Relaxed structures from a DFT study of H2O2 adsorbed on a free monolayer of WSe2

They can include metastable forms and reference structures, such as a clean host or a free molecule. Learned potentials proposed many of the starting structures, and made any amorphous part.

A slab (H2O2Se32W16), relaxed in r2SCAN+rVV10 with the first atom held:
52
Lattice="13.1999 0 0 -6.5999 11.4314 0 0 0 20" pbc="T T F"
Se 1.65 0.953 5
Se 4.95 0.954 4.997
Se 8.249 0.953 4.997
Se 11.548 0.952 4.997
Se 0 3.812 4.996
Se 3.3 3.81 4.998
Se 6.599 3.811 4.998
Se 9.899 3.81 4.998
Se -1.65 6.668 4.996
Se 1.65 6.668 4.998
Se 4.95 6.668 4.999
Se 8.248 6.668 4.998
Se -3.301 9.526 4.999
Se 0 9.526 4.997
Se 3.3 9.526 4.998
Se 6.6 9.526 4.998
W -0.004 1.907 6.66
W 3.302 1.907 6.664
W 6.6 1.905 6.662
W 9.899 1.905 6.662
W -1.65 4.763 6.662
W 1.65 4.762 6.663
W 4.949 4.763 6.664
W 8.249 4.763 6.663
W -3.3 7.617 6.661
W -0.001 7.62 6.662
W 3.3 7.621 6.663
W 6.6 7.621 6.664
W -4.953 10.478 6.663
W -1.649 10.481 6.66
W 1.65 10.479 6.662
W 4.95 10.478 6.662
Se 1.646 0.957 8.322
Se 4.951 0.953 8.328
Se 8.249 0.953 8.327
Se 11.549 0.952 8.327
Se -0.001 3.811 8.326
Se 3.3 3.811 8.329
Se 6.6 3.81 8.328
Se 9.899 3.811 8.327
Se -1.65 6.667 8.327
Se 1.649 6.668 8.327
Se 4.95 6.668 8.328
Se 8.25 6.667 8.328
Se -3.299 9.523 8.321
Se -0.001 9.526 8.326
Se 3.3 9.526 8.327
Se 6.598 9.526 8.329
H -5.245 11.26 10.733
H -2.952 10.636 10.774
O -4.754 10.657 11.312
O -3.449 11.287 11.293

A slab (H2O2Se32W16), relaxed in r2SCAN+rVV10 with the first atom held:
52
Lattice="13.1999 0 0 -6.5999 11.4314 0 0 0 20" pbc="T T F"
Se 1.65 0.953 5
Se 4.95 0.953 5.002
Se 8.249 0.952 5.002
Se 11.551 0.952 5.007
Se 0.001 3.811 5.004
Se 3.299 3.812 5.002
Se 6.6 3.811 5.002
Se 9.9 3.813 5.001
Se -1.649 6.67 5.004
Se 1.65 6.669 5.005
Se 4.949 6.669 5.003
Se 8.251 6.669 5.002
Se -3.301 9.528 5.004
Se 0 9.526 5.004
Se 3.301 9.526 5.005
Se 6.6 9.527 5.002
W 0.005 1.906 6.668
W 3.299 1.906 6.665
W 6.599 1.906 6.666
W 9.896 1.909 6.665
W -1.65 4.764 6.668
W 1.651 4.764 6.669
W 4.949 4.764 6.667
W 8.25 4.764 6.667
W -3.3 7.622 6.668
W 0 7.621 6.669
W 3.3 7.621 6.669
W 6.6 7.622 6.665
W -4.951 10.481 6.669
W -1.65 10.48 6.668
W 1.651 10.48 6.669
W 4.952 10.475 6.67
Se 1.655 0.954 8.334
Se 4.949 0.954 8.331
Se 8.249 0.955 8.331
Se 11.546 0.955 8.324
Se 0 3.811 8.334
Se 3.301 3.809 8.332
Se 6.599 3.811 8.331
Se 9.899 3.812 8.332
Se -1.651 6.669 8.333
Se 1.65 6.669 8.334
Se 4.951 6.669 8.332
Se 8.249 6.67 8.331
Se -3.301 9.528 8.333
Se -0.001 9.527 8.333
Se 3.3 9.526 8.334
Se 6.602 9.523 8.333
H -0.723 1.668 10.665
O 0.078 0.019 11.099
O -0.12 1.426 11.387
H 6.138 11.048 11.792

A slab (H2O2Se32W16), relaxed in r2SCAN+rVV10 with the first atom held:
52
Lattice="13.1999 0 0 -6.5999 11.4314 0 0 0 20" pbc="T T F"
Se 1.65 0.953 5
Se 4.952 0.953 4.994
Se 8.251 0.953 4.995
Se 11.551 0.953 4.995
Se 0 3.811 4.997
Se 3.3 3.812 4.995
Se 6.601 3.811 4.995
Se 9.902 3.812 4.995
Se -1.649 6.669 4.997
Se 1.65 6.669 4.997
Se 4.95 6.669 4.994
Se 8.252 6.67 4.995
Se -3.3 9.526 4.997
Se 0.001 9.526 4.997
Se 3.302 9.527 4.996
Se 6.601 9.528 4.993
W -0.004 1.907 6.663
W 3.306 1.908 6.659
W 6.601 1.906 6.66
W 9.901 1.906 6.658
W -1.649 4.764 6.661
W 1.651 4.763 6.661
W 4.951 4.765 6.659
W 8.251 4.765 6.659
W -3.299 7.621 6.662
W 0.001 7.622 6.662
W 3.301 7.622 6.66
W 6.601 7.623 6.658
W -4.951 10.475 6.661
W -1.649 10.48 6.661
W 1.651 10.479 6.66
W 4.953 10.48 6.661
Se 1.654 0.957 8.318
Se 4.952 0.954 8.325
Se 8.252 0.954 8.324
Se 11.547 0.953 8.326
Se 0 3.812 8.326
Se 3.303 3.812 8.324
Se 6.601 3.812 8.323
Se 9.9 3.811 8.324
Se -1.649 6.669 8.326
Se 1.652 6.669 8.325
Se 4.952 6.67 8.324
Se 8.249 6.67 8.325
Se -3.299 9.527 8.326
Se 0.002 9.527 8.325
Se 3.302 9.527 8.325
Se 6.598 9.522 8.326
H -4.786 11.163 10.627
O 6.604 11.303 11.129
O -5.275 10.752 11.359
H -0.039 0.533 11.832

A slab (H2O2Se32W16), relaxed in r2SCAN+rVV10 with the first atom held:
52
Lattice="13.1999 0 0 -6.5999 11.4314 0 0 0 20" pbc="T T F"
Se 1.65 0.953 5
Se 4.95 0.953 4.998
Se 8.249 0.953 5
Se 11.55 0.953 5.001
Se 0 3.811 5.001
Se 3.299 3.811 5
Se 6.601 3.809 5.004
Se 9.9 3.811 5.001
Se -1.65 6.669 5.001
Se 1.649 6.669 5.001
Se 4.95 6.67 4.999
Se 8.25 6.669 5
Se -3.3 9.527 5
Se 0 9.527 5
Se 3.3 9.527 5
Se 6.6 9.527 5
W 0 1.906 6.665
W 3.302 1.904 6.664
W 6.598 1.9 6.668
W 9.898 1.905 6.665
W -1.65 4.764 6.666
W 1.65 4.764 6.665
W 4.947 4.766 6.662
W 8.253 4.766 6.665
W -3.3 7.622 6.665
W 0 7.622 6.665
W 3.3 7.622 6.665
W 6.6 7.621 6.665
W -4.95 10.479 6.665
W -1.65 10.481 6.663
W 1.65 10.48 6.664
W 4.95 10.479 6.665
Se 4.947 0.95 8.332
Se 1.651 0.953 8.329
Se 8.25 0.951 8.331
Se 11.549 0.953 8.329
Se 0 3.811 8.33
Se 3.3 3.809 8.329
Se 6.599 3.811 8.322
Se 9.9 3.81 8.33
Se -1.65 6.67 8.33
Se 1.65 6.669 8.33
Se 4.949 6.669 8.329
Se 8.25 6.671 8.33
Se -3.299 9.528 8.329
Se -0.001 9.528 8.329
Se 3.299 9.527 8.329
Se 6.6 9.527 8.329
H 5.523 3.377 10.691
O 6.517 1.836 11.117
O 5.411 2.728 11.404
H 7.129 2.076 11.826
